Relaxed surfaces of Ni3O4 (Cmmm)

Miller indices refer to the conventional cell with roughly a = 6.0 Å, b = 8.2 Å, c = 2.9 Å. A slab's termination, or an adsorbate's site, needn't be the most stable one. Unless it was free, the lattice is the bulk crystal's, which may come from another functional.

A (201) slab (12 Ni and 16 O atoms, net moment 4 μB), relaxed in r2SCAN+U:
28
Lattice="5.809 0 0 0.0217 5.8089 0 0 0 20.5034" pbc="T T F"
O 1.314 1.322 6.941
Ni 0.051 0.052 7.249
Ni 2.903 0.18 7.237
O 4.559 1.371 7.213
Ni 0.095 2.906 7.212
O 1.392 4.555 7.287
O 4.542 4.53 7.37
Ni 4.468 1.517 9.238
O 5.774 3.129 9.237
Ni 1.526 4.448 9.244
O 5.758 5.734 9.25
Ni 4.45 4.431 9.257
O 3.125 5.738 9.278
O 3.118 3.108 9.385
O 4.357 4.338 11.141
Ni 3.001 0.128 11.275
O 1.723 1.712 11.266
O 4.324 1.682 11.284
Ni 0.134 2.983 11.283
Ni 3.03 3.013 11.267
O 1.731 4.346 11.252
O 2.897 0.254 13.219
O 2.933 2.915 13.151
Ni 4.555 1.545 13.311
Ni 1.596 1.58 13.273
O 0.282 2.886 13.307
Ni 1.479 4.537 13.289
O 0.325 0.32 13.592

A (201) slab with OH added as an adsorbate (1 H, 12 Ni and 17 O atoms, net moment 1 μB), relaxed in r2SCAN+U with the first 7 atoms held:
30
Lattice="5.809 0 0 0.0217 5.8089 0 0 0 20.5034" pbc="T T F"
O 1.277 1.275 5.737
Ni 2.886 0.109 5.946
Ni 0.117 2.888 5.947
Ni 0.031 0.034 6.032
O 4.542 1.34 5.952
O 1.354 4.54 5.951
O 4.521 4.506 6.085
O 5.745 5.745 7.84
Ni 4.394 1.531 7.959
Ni 1.534 4.425 7.954
Ni 4.414 4.426 7.984
O 3.117 5.745 7.975
O 3.107 3.118 8.118
O 5.737 3.113 8.057
O 4.318 4.38 9.863
Ni 2.984 0.128 10.026
O 1.715 1.696 9.973
O 4.37 1.768 10.018
Ni 0.11 2.982 9.995
Ni 3 3.021 10.006
O 1.617 4.265 9.99
O 0.231 2.909 11.842
O 2.875 2.93 11.876
O 2.834 0.247 12.008
Ni 1.547 1.566 11.972
Ni 1.539 4.522 12.04
O 0.302 0.25 12.227
Ni 4.457 1.547 12.152
O 5.063 1.252 13.98
H 4.763 0.373 14.25

A (201) slab with OH added as an adsorbate (1 H, 12 Ni and 17 O atoms, net moment 1 μB), relaxed in r2SCAN+U with the first 7 atoms held:
30
Lattice="5.809 0 0 0.0217 5.8089 0 0 0 20.5034" pbc="T T F"
O 1.277 1.275 5.737
Ni 2.886 0.109 5.946
Ni 0.117 2.888 5.947
Ni 0.031 0.034 6.032
O 4.542 1.34 5.952
O 1.354 4.54 5.951
O 4.521 4.506 6.085
O 5.749 5.73 7.865
Ni 4.424 1.517 7.967
O 5.746 3.095 7.97
Ni 1.54 4.406 7.964
Ni 4.428 4.409 7.976
O 3.124 5.738 7.973
O 3.125 3.09 8.16
O 4.36 4.354 9.858
Ni 2.998 0.119 10.01
O 1.724 1.715 10.034
Ni 0.127 3.001 10.018
Ni 3.021 3.03 10.04
O 1.704 4.343 10.025
O 4.336 1.709 10.128
O 2.872 2.965 11.924
O 2.956 0.319 12.027
Ni 1.592 1.581 11.995
O 0.234 2.828 12.023
O 0.367 0.239 12.092
Ni 4.506 1.531 12.072
Ni 1.544 4.485 12.065
O 4.711 1.287 13.855
H 4.233 0.464 14.033

A (201) slab with O added as an adsorbate (12 Ni and 17 O atoms), relaxed in r2SCAN+U with the first 7 atoms held:
29
Lattice="5.809 0 0 0.0217 5.8089 0 0 0 20.5034" pbc="T T F"
O 1.277 1.275 5.737
Ni 2.886 0.109 5.946
Ni 0.117 2.888 5.947
Ni 0.031 0.034 6.032
O 4.542 1.34 5.952
O 1.354 4.54 5.951
O 4.521 4.506 6.085
O 5.75 5.732 7.863
Ni 4.419 1.513 7.973
O 5.742 3.098 7.991
Ni 1.541 4.412 7.962
Ni 4.425 4.414 7.979
O 3.125 5.74 7.977
O 3.12 3.095 8.148
O 4.358 4.359 9.862
Ni 2.972 0.127 10.023
O 1.716 1.727 10.016
Ni 0.133 3.007 9.993
Ni 3.025 3.022 10.029
O 1.693 4.317 10.022
O 4.348 1.707 10.102
O 2.931 2.933 11.912
O 0.27 2.972 11.946
O 2.792 0.252 12.02
Ni 1.556 1.621 12.02
Ni 1.488 4.593 12.042
Ni 4.501 1.58 12.098
O 0.265 0.361 12.253
O 4.853 1.733 13.859

A (201) slab with O added as an adsorbate (12 Ni and 17 O atoms), relaxed in r2SCAN+U with the first 7 atoms held:
29
Lattice="5.809 0 0 0.0217 5.8089 0 0 0 20.5034" pbc="T T F"
O 1.277 1.275 5.737
Ni 2.886 0.109 5.946
Ni 0.117 2.888 5.947
Ni 0.031 0.034 6.032
O 4.542 1.34 5.952
O 1.354 4.54 5.951
O 4.521 4.506 6.085
O 5.752 5.733 7.839
Ni 4.417 1.526 7.972
O 5.748 3.106 7.973
Ni 1.54 4.414 7.971
Ni 4.427 4.413 7.972
O 3.125 5.739 7.973
O 3.109 3.1 8.171
O 4.368 4.354 9.861
Ni 3.018 0.121 10.023
O 4.345 1.706 10.048
Ni 0.13 3.019 10.023
Ni 3.038 3.028 10.046
O 1.721 4.341 10.049
O 1.722 1.717 10.14
O 2.901 0.274 12.023
Ni 1.586 1.582 12.012
O 0.286 2.905 12.023
O 2.924 2.916 11.957
Ni 4.495 1.604 12.092
Ni 1.619 4.49 12.089
O 0.301 0.301 12.399
O 0.853 0.86 13.583

A (201) slab with O added as an adsorbate (12 Ni and 17 O atoms), relaxed in r2SCAN+U with the first 7 atoms held:
29
Lattice="5.809 0 0 0.0217 5.8089 0 0 0 20.5034" pbc="T T F"
O 1.277 1.275 5.737
Ni 2.886 0.109 5.946
Ni 0.117 2.888 5.947
Ni 0.031 0.034 6.032
O 4.542 1.34 5.952
O 1.354 4.54 5.951
O 4.521 4.506 6.085
O 5.746 5.731 7.866
Ni 4.416 1.521 7.973
O 5.74 3.1 7.978
Ni 1.531 4.415 7.968
Ni 4.423 4.411 7.976
O 3.123 5.74 7.97
O 3.113 3.093 8.158
O 4.353 4.354 9.86
Ni 3.002 0.122 10.01
Ni 0.115 3.006 10.021
Ni 3.012 3.033 10.041
O 1.697 4.345 10.033
O 1.71 1.718 10.057
O 4.327 1.709 10.13
O 2.852 2.981 11.922
O 2.953 0.335 12.023
Ni 1.582 1.576 11.994
O 0.215 2.816 12.024
O 0.383 0.231 12.114
Ni 4.489 1.559 12.097
Ni 1.558 4.51 12.067
O 4.572 1.493 13.819

A (201) slab with O added as an adsorbate (12 Ni and 17 O atoms), relaxed in r2SCAN+U with the first 7 atoms held:
29
Lattice="5.809 0 0 0.0217 5.8089 0 0 0 20.5034" pbc="T T F"
O 1.277 1.275 5.737
Ni 2.886 0.109 5.946
Ni 0.117 2.888 5.947
Ni 0.031 0.034 6.032
O 4.542 1.34 5.952
O 1.354 4.54 5.951
O 4.521 4.506 6.085
O 5.751 5.729 7.842
Ni 4.423 1.518 7.974
O 5.745 3.099 7.976
Ni 1.544 4.405 7.964
Ni 4.426 4.407 7.969
O 3.128 5.736 7.976
O 3.117 3.083 8.157
O 4.359 4.348 9.853
Ni 3.024 0.107 10.023
Ni 0.113 3.031 10.024
Ni 3.035 3.033 10.044
O 1.716 4.337 10.02
O 1.713 1.716 10.132
O 4.341 1.701 10.114
Ni 1.581 1.586 11.934
O 2.894 2.954 11.919
O 2.905 0.317 12.003
O 0.266 2.862 12.01
O 0.355 0.316 12.138
Ni 4.52 1.54 12.126
Ni 1.537 4.537 12.067
O 4.55 1.486 13.84

A (201) slab with O added as an adsorbate (12 Ni and 17 O atoms), relaxed in r2SCAN+U with the first 7 atoms held:
29
Lattice="5.809 0 0 0.0217 5.8089 0 0 0 20.5034" pbc="T T F"
O 1.277 1.275 5.737
Ni 2.886 0.109 5.946
Ni 0.117 2.888 5.947
Ni 0.031 0.034 6.032
O 4.542 1.34 5.952
O 1.354 4.54 5.951
O 4.521 4.506 6.085
O 5.741 5.744 7.859
Ni 4.396 1.529 7.969
Ni 1.527 4.424 7.955
Ni 4.409 4.426 7.986
O 3.113 5.749 7.968
O 3.107 3.115 8.12
O 5.727 3.11 8.061
O 4.309 4.386 9.862
Ni 2.945 0.138 9.998
O 1.7 1.724 9.962
Ni 0.096 3.004 10
Ni 2.989 3.035 10.015
O 1.615 4.285 9.992
O 4.364 1.769 10.082
O 0.196 2.922 11.848
O 2.849 2.955 11.875
O 2.827 0.302 11.971
Ni 1.516 1.608 11.963
Ni 1.48 4.57 12.049
Ni 4.447 1.479 12.102
O 0.26 0.331 12.179
O 4.459 1.377 13.862

A (201) slab with O added as an adsorbate (12 Ni and 17 O atoms, net moment 2 μB), relaxed in r2SCAN+U with the first 7 atoms held:
29
Lattice="5.809 0 0 0.0217 5.8089 0 0 0 20.5034" pbc="T T F"
O 1.277 1.275 5.737
Ni 2.886 0.109 5.946
Ni 0.117 2.888 5.947
Ni 0.031 0.034 6.032
O 4.542 1.34 5.952
O 1.354 4.54 5.951
O 4.521 4.506 6.085
O 5.752 5.736 7.838
Ni 4.421 1.525 7.967
O 5.745 3.103 7.978
Ni 1.541 4.41 7.964
Ni 4.429 4.413 7.976
O 3.128 5.74 7.975
O 3.123 3.097 8.162
O 4.367 4.361 9.862
Ni 2.993 0.124 10.006
O 1.721 1.72 10.034
Ni 0.131 3.007 10.02
Ni 3.021 3.035 10.043
O 1.707 4.345 10.039
O 4.331 1.713 10.123
O 2.878 2.967 11.929
O 2.967 0.323 12.024
Ni 1.6 1.574 12.007
O 0.226 2.81 12.038
O 0.374 0.227 12.113
Ni 4.52 1.528 12.05
Ni 1.57 4.495 12.084
O 4.727 1.227 13.785

A (201) slab with O added as an adsorbate (12 Ni and 17 O atoms, net moment 2 μB), relaxed in r2SCAN+U with the first 7 atoms held:
29
Lattice="5.809 0 0 0.0217 5.8089 0 0 0 20.5034" pbc="T T F"
O 1.277 1.275 5.737
Ni 2.886 0.109 5.946
Ni 0.117 2.888 5.947
Ni 0.031 0.034 6.032
O 4.542 1.34 5.952
O 1.354 4.54 5.951
O 4.521 4.506 6.085
O 5.751 5.732 7.84
Ni 4.42 1.523 7.974
O 5.742 3.101 7.975
Ni 1.541 4.41 7.965
Ni 4.424 4.411 7.97
O 3.128 5.742 7.975
O 3.114 3.091 8.155
O 4.353 4.355 9.854
Ni 3.012 0.119 10.025
Ni 0.108 3.031 10.024
Ni 3.027 3.037 10.041
O 1.708 4.342 10.02
O 1.707 1.72 10.11
O 4.338 1.709 10.105
O 2.888 2.965 11.918
O 2.902 0.323 12.013
Ni 1.573 1.596 11.954
O 0.256 2.879 12.012
Ni 4.508 1.566 12.126
Ni 1.54 4.547 12.063
O 0.342 0.334 12.185
O 4.49 1.591 13.891

A (201) slab with O added as an adsorbate (12 Ni and 17 O atoms, net moment 2 μB), relaxed in r2SCAN+U with the first 7 atoms held:
29
Lattice="5.809 0 0 0.0217 5.8089 0 0 0 20.5034" pbc="T T F"
O 1.277 1.275 5.737
Ni 2.886 0.109 5.946
Ni 0.117 2.888 5.947
Ni 0.031 0.034 6.032
O 4.542 1.34 5.952
O 1.354 4.54 5.951
O 4.521 4.506 6.085
O 5.735 5.742 7.874
Ni 4.387 1.528 7.966
Ni 1.521 4.434 7.955
Ni 4.406 4.428 7.986
O 3.11 5.747 7.972
O 3.098 3.118 8.109
O 5.725 3.109 8.067
O 4.299 4.377 9.863
Ni 2.974 0.137 10.018
O 1.702 1.702 9.957
O 4.364 1.771 10.047
Ni 0.087 2.983 9.994
Ni 2.986 3.022 9.999
O 1.594 4.262 9.987
O 0.2 2.916 11.842
Ni 1.529 1.587 11.948
O 2.858 2.943 11.853
O 2.819 0.256 11.993
Ni 1.479 4.568 12.008
O 0.234 0.317 12.175
Ni 4.491 1.492 12.263
O 4.232 1.799 13.944

A (201) slab with O added as an adsorbate (12 Ni and 17 O atoms, net moment 2 μB), relaxed in r2SCAN+U with the first 7 atoms held:
29
Lattice="5.809 0 0 0.0217 5.8089 0 0 0 20.5034" pbc="T T F"
O 1.277 1.275 5.737
Ni 2.886 0.109 5.946
Ni 0.117 2.888 5.947
Ni 0.031 0.034 6.032
O 4.542 1.34 5.952
O 1.354 4.54 5.951
O 4.521 4.506 6.085
O 5.746 5.727 7.864
Ni 4.413 1.52 7.978
O 5.738 3.097 7.976
Ni 1.532 4.415 7.967
Ni 4.422 4.409 7.97
O 3.124 5.74 7.975
O 3.105 3.09 8.143
O 4.348 4.343 9.854
Ni 3.025 0.114 10.037
Ni 0.102 3.014 10.026
Ni 3.029 3.023 10.027
O 1.699 4.324 10.015
O 1.708 1.705 10.102
O 4.338 1.705 10.076
Ni 1.566 1.598 11.946
O 2.914 2.938 11.9
O 2.841 0.27 12.03
O 0.287 2.921 12.022
Ni 1.508 4.555 12.03
O 0.287 0.351 12.166
Ni 4.51 1.554 12.266
O 4.315 1.738 13.973

A (201) slab with O added as an adsorbate (12 Ni and 17 O atoms), relaxed in r2SCAN+U with the first 7 atoms held:
29
Lattice="5.809 0 0 0.0217 5.8089 0 0 0 20.5034" pbc="T T F"
O 1.277 1.275 5.737
Ni 2.886 0.109 5.946
Ni 0.117 2.888 5.947
Ni 0.031 0.034 6.032
O 4.542 1.34 5.952
O 1.354 4.54 5.951
O 4.521 4.506 6.085
O 5.76 5.722 7.862
Ni 4.429 1.517 7.972
O 5.749 3.092 7.973
Ni 1.539 4.39 7.953
Ni 4.437 4.398 7.983
O 3.134 5.732 8.047
O 3.128 3.091 8.11
O 4.382 4.306 9.86
Ni 2.982 0.106 9.996
O 1.7 1.708 9.973
Ni 0.117 2.957 10.02
Ni 3.022 2.996 10.004
O 1.76 4.37 9.999
O 4.272 1.619 10.059
O 2.883 0.204 11.859
O 2.898 2.921 11.852
Ni 1.59 1.563 11.977
O 0.274 2.856 12.009
Ni 1.495 4.497 12.032
O 0.29 0.288 12.184
Ni 4.594 1.458 12.235
O 4.117 1.666 13.927

A (201) slab with O added as an adsorbate (12 Ni and 17 O atoms), relaxed in r2SCAN+U with the first 7 atoms held:
29
Lattice="5.809 0 0 0.0217 5.8089 0 0 0 20.5034" pbc="T T F"
O 1.277 1.275 5.737
Ni 2.886 0.109 5.946
Ni 0.117 2.888 5.947
Ni 0.031 0.034 6.032
O 4.542 1.34 5.952
O 1.354 4.54 5.951
O 4.521 4.506 6.085
O 5.733 5.736 7.897
Ni 4.404 1.513 7.964
Ni 1.526 4.421 7.952
Ni 4.41 4.422 7.988
O 3.112 5.741 7.975
O 3.106 3.101 8.124
O 5.729 3.101 8.069
O 4.304 4.369 9.871
Ni 2.945 0.128 9.999
O 1.691 1.719 9.971
Ni 0.093 2.999 9.993
Ni 2.986 3.027 10.013
O 1.613 4.277 9.993
O 4.361 1.758 10.086
O 0.189 2.923 11.836
O 2.851 2.945 11.882
O 2.826 0.298 11.97
Ni 1.514 1.601 11.961
Ni 1.472 4.579 12.039
O 0.243 0.329 12.148
Ni 4.442 1.525 12.087
O 4.501 1.605 13.837

A (201) slab with O added as an adsorbate (12 Ni and 17 O atoms, net moment 2 μB), relaxed in r2SCAN+U with the first 7 atoms held:
29
Lattice="5.809 0 0 0.0217 5.8089 0 0 0 20.5034" pbc="T T F"
O 1.277 1.275 5.737
Ni 2.886 0.109 5.946
Ni 0.117 2.888 5.947
Ni 0.031 0.034 6.032
O 4.542 1.34 5.952
O 1.354 4.54 5.951
O 4.521 4.506 6.085
O 5.737 5.742 7.873
Ni 4.387 1.526 7.972
Ni 1.524 4.436 7.953
Ni 4.412 4.423 7.98
O 3.115 5.745 7.97
O 3.099 3.121 8.106
O 5.732 3.103 8.054
O 1.626 1.781 9.944
O 4.342 4.331 9.861
Ni 2.953 0.147 10.024
O 4.282 1.723 10.043
Ni 0.07 2.998 9.982
Ni 2.97 3.039 9.992
O 1.652 4.354 9.978
O 0.166 2.956 11.833
O 2.828 2.965 11.845
Ni 1.493 1.622 11.946
O 2.777 0.291 12.002
Ni 1.436 4.599 11.984
O 0.201 0.354 12.135
Ni 4.445 1.525 12.241
O 4.199 1.817 13.928

A (201) slab with O added as an adsorbate (12 Ni and 17 O atoms), relaxed in r2SCAN+U with the first 7 atoms held:
29
Lattice="5.809 0 0 0.0217 5.8089 0 0 0 20.5034" pbc="T T F"
O 1.277 1.275 5.737
Ni 2.886 0.109 5.946
Ni 0.117 2.888 5.947
Ni 0.031 0.034 6.032
O 4.542 1.34 5.952
O 1.354 4.54 5.951
O 4.521 4.506 6.085
O 5.746 5.736 7.868
Ni 4.414 1.525 7.963
O 5.741 3.099 7.977
Ni 1.534 4.416 7.965
Ni 4.425 4.416 7.978
O 3.121 5.745 7.97
O 3.119 3.1 8.162
O 4.359 4.368 9.858
Ni 2.987 0.133 10.013
O 1.72 1.731 10.033
Ni 0.132 3.009 10.012
Ni 3.019 3.04 10.043
O 1.701 4.349 10.04
O 4.338 1.721 10.138
O 2.888 2.974 11.923
O 2.962 0.328 12.028
Ni 4.517 1.537 12.045
Ni 1.604 1.588 12.026
O 0.225 2.824 12.022
Ni 1.576 4.513 12.059
O 0.382 0.248 12.232
O 4.879 1.311 13.717

A (201) slab (12 Ni and 16 O atoms), relaxed in r2SCAN+U with the first 7 atoms held:
28
Lattice="5.809 0 0 0.0217 5.8089 0 0 0 20.5034" pbc="T T F"
O 1.277 1.275 5.737
Ni 2.886 0.109 5.946
Ni 0.117 2.888 5.947
Ni 0.031 0.034 6.032
O 4.542 1.34 5.952
O 1.354 4.54 5.951
O 4.521 4.506 6.085
O 5.747 5.747 7.837
Ni 4.389 1.533 7.959
O 5.743 3.11 8.044
Ni 1.536 4.431 7.955
Ni 4.419 4.424 7.979
O 3.12 5.745 7.972
O 3.106 3.127 8.117
O 4.363 4.337 9.862
Ni 2.946 0.142 10.025
O 4.289 1.715 10.006
O 1.639 1.789 9.968
Ni 0.095 3.007 9.988
Ni 2.983 3.044 10.007
O 1.669 4.361 9.996
O 0.188 2.944 11.857
O 2.867 2.958 11.872
O 2.823 0.299 12.025
Ni 4.48 1.484 12.022
Ni 1.526 1.617 11.994
Ni 1.463 4.599 12.023
O 0.259 0.357 12.317

A (201) slab with O2H added as an adsorbate (1 H, 12 Ni and 18 O atoms, net moment 1 μB), relaxed in r2SCAN+U with the first 7 atoms held:
31
Lattice="5.809 0 0 0.0217 5.8089 0 0 0 20.5034" pbc="T T F"
O 1.277 1.275 5.737
Ni 2.886 0.109 5.946
Ni 0.117 2.888 5.947
Ni 0.031 0.034 6.032
O 4.542 1.34 5.952
O 1.354 4.54 5.951
O 4.521 4.506 6.085
O 5.75 5.733 7.84
Ni 4.414 1.526 7.963
O 5.749 3.109 7.976
Ni 1.537 4.414 7.973
Ni 4.426 4.411 7.971
O 3.122 5.735 7.981
O 3.105 3.102 8.146
O 4.365 4.342 9.856
Ni 3.017 0.103 10.031
O 4.331 1.689 10.011
Ni 0.127 3.021 10.035
Ni 3.035 3.025 10.029
O 1.717 1.709 10.095
O 1.723 4.342 10.054
O 2.95 2.911 11.91
O 2.931 0.291 12.034
Ni 4.555 1.524 12.027
Ni 1.601 1.57 11.963
O 0.284 2.859 12.045
O 0.346 0.307 12.213
Ni 1.558 4.504 12.175
O 1.848 4.446 14.103
O 0.714 4.698 14.81
H 1.024 4.632 15.728

A (201) slab with O2H added as an adsorbate (1 H, 12 Ni and 18 O atoms, net moment 1 μB), relaxed in r2SCAN+U with the first 7 atoms held:
31
Lattice="5.809 0 0 0.0217 5.8089 0 0 0 20.5034" pbc="T T F"
O 1.277 1.275 5.737
Ni 2.886 0.109 5.946
Ni 0.117 2.888 5.947
Ni 0.031 0.034 6.032
O 4.542 1.34 5.952
O 1.354 4.54 5.951
O 4.521 4.506 6.085
O 5.752 5.732 7.84
Ni 4.416 1.523 7.973
O 5.744 3.102 7.98
Ni 1.542 4.412 7.963
Ni 4.426 4.412 7.971
O 3.129 5.741 7.977
O 3.112 3.094 8.146
O 4.356 4.349 9.857
Ni 3.025 0.116 10.039
Ni 0.114 3.014 10.026
Ni 3.036 3.025 10.028
O 1.706 4.327 10.011
O 1.719 1.707 10.098
O 4.346 1.706 10.056
O 2.919 2.945 11.905
O 2.864 0.278 12.044
Ni 1.581 1.599 11.958
O 0.296 2.92 12.016
Ni 1.533 4.555 12.028
O 0.314 0.348 12.224
Ni 4.529 1.544 12.19
O 4.322 1.787 14.1
O 5.504 2.091 14.702
H 5.221 2.367 15.59

A (201) slab with O2H added as an adsorbate (1 H, 12 Ni and 18 O atoms, net moment 1 μB), relaxed in r2SCAN+U with the first 7 atoms held:
31
Lattice="5.809 0 0 0.0217 5.8089 0 0 0 20.5034" pbc="T T F"
O 1.277 1.275 5.737
Ni 2.886 0.109 5.946
Ni 0.117 2.888 5.947
Ni 0.031 0.034 6.032
O 4.542 1.34 5.952
O 1.354 4.54 5.951
O 4.521 4.506 6.085
O 5.751 5.732 7.839
Ni 4.417 1.524 7.974
O 5.748 3.105 7.976
Ni 1.541 4.415 7.967
Ni 4.427 4.413 7.97
O 3.126 5.74 7.978
O 3.108 3.094 8.165
O 4.365 4.352 9.855
Ni 3.03 0.115 10.044
O 4.34 1.705 10.043
Ni 0.115 3.021 10.033
Ni 3.046 3.04 10.042
O 1.717 4.342 10.016
O 1.719 1.721 10.16
O 2.929 2.974 11.944
O 2.865 0.284 12.047
Ni 1.581 1.601 11.97
O 0.299 2.919 12.036
Ni 1.495 4.574 12.037
Ni 4.539 1.528 12.146
O 0.336 0.358 12.219
H 3.624 3.391 13.365
O 4.442 1.949 14.171
O 3.994 3.184 14.291

A (201) slab with O2H added as an adsorbate (1 H, 12 Ni and 18 O atoms, net moment 1 μB), relaxed in r2SCAN+U with the first 7 atoms held:
31
Lattice="5.809 0 0 0.0217 5.8089 0 0 0 20.5034" pbc="T T F"
O 1.277 1.275 5.737
Ni 2.886 0.109 5.946
Ni 0.117 2.888 5.947
Ni 0.031 0.034 6.032
O 4.542 1.34 5.952
O 1.354 4.54 5.951
O 4.521 4.506 6.085
O 5.749 5.73 7.864
Ni 4.42 1.521 7.976
O 5.744 3.102 7.976
Ni 1.537 4.413 7.967
Ni 4.423 4.415 7.977
O 3.119 5.742 7.976
O 3.11 3.096 8.166
O 4.361 4.363 9.861
Ni 2.971 0.149 10.016
Ni 0.115 3.032 10.008
O 1.714 4.333 10.038
O 4.357 1.702 10.083
O 1.686 1.752 10.114
Ni 3.034 3.026 10.051
O 2.976 2.937 11.945
Ni 1.636 4.599 12.033
O 2.915 0.277 12.058
Ni 4.533 1.409 12.079
Ni 1.633 1.604 12.102
O 0.252 3.049 12.142
O 0.372 0.323 12.339
H 5.474 3.438 12.805
O 4.395 1.397 14.11
O 4.776 2.412 14.691

A (201) slab with O2H added as an adsorbate (1 H, 12 Ni and 18 O atoms, net moment 1 μB), relaxed in r2SCAN+U with the first 7 atoms held:
31
Lattice="5.809 0 0 0.0217 5.8089 0 0 0 20.5034" pbc="T T F"
O 1.277 1.275 5.737
Ni 2.886 0.109 5.946
Ni 0.117 2.888 5.947
Ni 0.031 0.034 6.032
O 4.542 1.34 5.952
O 1.354 4.54 5.951
O 4.521 4.506 6.085
O 5.751 5.729 7.862
Ni 4.423 1.519 7.971
O 5.751 3.103 7.976
Ni 1.544 4.408 7.968
Ni 4.427 4.412 7.976
O 3.121 5.738 7.978
O 3.113 3.094 8.163
O 4.369 4.359 9.861
Ni 2.977 0.14 10.019
O 4.358 1.698 10.045
Ni 0.132 3.025 10.011
Ni 3.043 3.021 10.05
O 1.724 4.33 10.048
O 1.699 1.739 10.13
O 3 2.931 11.948
Ni 4.633 1.307 11.996
O 2.972 0.253 12.086
Ni 1.681 1.581 12.121
O 0.261 3.03 12.125
Ni 1.687 4.565 12.058
O 0.419 0.287 12.388
H 5.403 3.453 12.685
O 4.241 1.871 14.676
O 4.507 3.023 14.935

A (201) slab with O2H added as an adsorbate (1 H, 12 Ni and 18 O atoms, net moment 3 μB), relaxed in r2SCAN+U with the first 7 atoms held:
31
Lattice="5.809 0 0 0.0217 5.8089 0 0 0 20.5034" pbc="T T F"
O 1.277 1.275 5.737
Ni 2.886 0.109 5.946
Ni 0.117 2.888 5.947
Ni 0.031 0.034 6.032
O 4.542 1.34 5.952
O 1.354 4.54 5.951
O 4.521 4.506 6.085
O 5.749 5.731 7.861
Ni 4.417 1.526 7.971
O 5.747 3.106 7.977
Ni 1.538 4.415 7.97
Ni 4.424 4.415 7.976
O 3.118 5.742 7.975
O 3.107 3.1 8.165
O 4.366 4.364 9.861
Ni 2.978 0.144 10.017
O 4.354 1.703 10.045
Ni 0.128 3.031 10.012
O 1.722 4.336 10.049
O 1.699 1.741 10.139
Ni 3.039 3.025 10.052
Ni 4.628 1.334 12.004
O 2.996 2.938 11.951
O 2.977 0.264 12.092
Ni 1.679 1.585 12.127
O 0.233 3.035 12.128
Ni 1.686 4.572 12.058
O 0.419 0.29 12.381
H 5.381 3.517 12.644
O 4.164 1.832 14.68
O 4.38 2.979 14.995

A (201) slab with O2H added as an adsorbate (1 H, 12 Ni and 18 O atoms, net moment 1 μB), relaxed in r2SCAN+U with the first 7 atoms held:
31
Lattice="5.809 0 0 0.0217 5.8089 0 0 0 20.5034" pbc="T T F"
O 1.277 1.275 5.737
Ni 2.886 0.109 5.946
Ni 0.117 2.888 5.947
Ni 0.031 0.034 6.032
O 4.542 1.34 5.952
O 1.354 4.54 5.951
O 4.521 4.506 6.085
O 5.749 5.73 7.861
Ni 4.419 1.524 7.974
O 5.747 3.105 7.976
Ni 1.538 4.414 7.969
Ni 4.424 4.415 7.977
O 3.119 5.742 7.976
O 3.109 3.097 8.167
O 4.365 4.363 9.861
Ni 2.979 0.147 10.016
Ni 0.122 3.032 10.007
O 1.72 4.335 10.044
O 1.695 1.745 10.13
O 4.357 1.701 10.061
Ni 3.038 3.025 10.053
O 2.979 2.941 11.953
Ni 1.668 4.582 12.046
O 2.949 0.277 12.079
Ni 4.576 1.384 12.055
Ni 1.652 1.591 12.115
O 0.219 3.033 12.13
O 0.401 0.299 12.363
H 5.414 3.521 12.696
O 4.402 1.399 14.305
O 4.815 2.374 14.898

A (201) slab with O2H added as an adsorbate (1 H, 12 Ni and 18 O atoms, net moment 1 μB), relaxed in r2SCAN+U with the first 7 atoms held:
31
Lattice="5.809 0 0 0.0217 5.8089 0 0 0 20.5034" pbc="T T F"
O 1.277 1.275 5.737
Ni 2.886 0.109 5.946
Ni 0.117 2.888 5.947
Ni 0.031 0.034 6.032
O 4.542 1.34 5.952
O 1.354 4.54 5.951
O 4.521 4.506 6.085
O 5.752 5.727 7.865
Ni 4.428 1.514 7.977
O 5.749 3.099 7.974
Ni 1.545 4.405 7.967
Ni 4.427 4.411 7.977
O 3.123 5.738 7.977
O 3.117 3.089 8.165
O 4.366 4.359 9.86
Ni 2.98 0.144 10.014
Ni 0.119 3.03 10.008
O 1.719 4.329 10.037
O 1.692 1.744 10.121
O 4.36 1.698 10.082
Ni 3.038 3.021 10.051
O 2.973 2.939 11.946
Ni 1.657 4.587 12.034
O 2.934 0.283 12.062
Ni 4.551 1.412 12.085
Ni 1.639 1.595 12.104
O 0.228 3.029 12.14
O 0.393 0.302 12.338
H 5.468 3.483 12.776
O 4.506 1.384 14.127
O 4.514 2.479 14.685

A (201) slab with O2H added as an adsorbate (1 H, 12 Ni and 18 O atoms, net moment 1 μB), relaxed in r2SCAN+U with the first 7 atoms held:
31
Lattice="5.809 0 0 0.0217 5.8089 0 0 0 20.5034" pbc="T T F"
O 1.277 1.275 5.737
Ni 2.886 0.109 5.946
Ni 0.117 2.888 5.947
Ni 0.031 0.034 6.032
O 4.542 1.34 5.952
O 1.354 4.54 5.951
O 4.521 4.506 6.085
O 5.749 5.732 7.865
Ni 4.42 1.524 7.973
O 5.746 3.101 7.974
Ni 1.539 4.414 7.964
Ni 4.425 4.417 7.976
O 3.119 5.745 7.972
O 3.114 3.101 8.166
O 4.364 4.366 9.858
Ni 2.975 0.153 10.011
Ni 0.119 3.031 10.004
Ni 3.037 3.033 10.05
O 1.712 4.34 10.033
O 4.364 1.706 10.08
O 1.693 1.762 10.11
O 2.99 2.94 11.942
O 2.91 0.283 12.039
Ni 1.617 4.629 12.02
Ni 4.522 1.425 12.079
Ni 1.638 1.621 12.104
O 0.292 3.058 12.162
O 0.367 0.357 12.359
H 5.574 3.364 12.914
O 4.352 1.424 14.084
O 4.962 2.298 14.706

A (201) slab with O2H added as an adsorbate (1 H, 12 Ni and 18 O atoms, net moment 1 μB), relaxed in r2SCAN+U with the first 7 atoms held:
31
Lattice="5.809 0 0 0.0217 5.8089 0 0 0 20.5034" pbc="T T F"
O 1.277 1.275 5.737
Ni 2.886 0.109 5.946
Ni 0.117 2.888 5.947
Ni 0.031 0.034 6.032
O 4.542 1.34 5.952
O 1.354 4.54 5.951
O 4.521 4.506 6.085
O 5.746 5.731 7.867
Ni 4.414 1.526 7.963
O 5.747 3.105 7.977
Ni 1.53 4.423 7.97
Ni 4.424 4.415 7.975
O 3.116 5.74 7.973
O 3.101 3.109 8.152
O 4.361 4.348 9.857
Ni 3.002 0.122 10.032
O 4.344 1.696 10.019
Ni 0.137 3.004 10.028
Ni 3.029 3.018 10.019
O 1.713 1.709 10.063
O 1.712 4.342 10.073
O 2.971 2.922 11.907
Ni 4.523 1.598 12.022
O 2.918 0.283 12.087
Ni 1.632 1.601 12.053
O 0.32 2.9 12.085
Ni 1.655 4.474 12.092
O 0.275 0.274 12.424
H 0.177 0.183 13.381
O 1.858 4.247 14.177
O 1.406 5.088 14.945
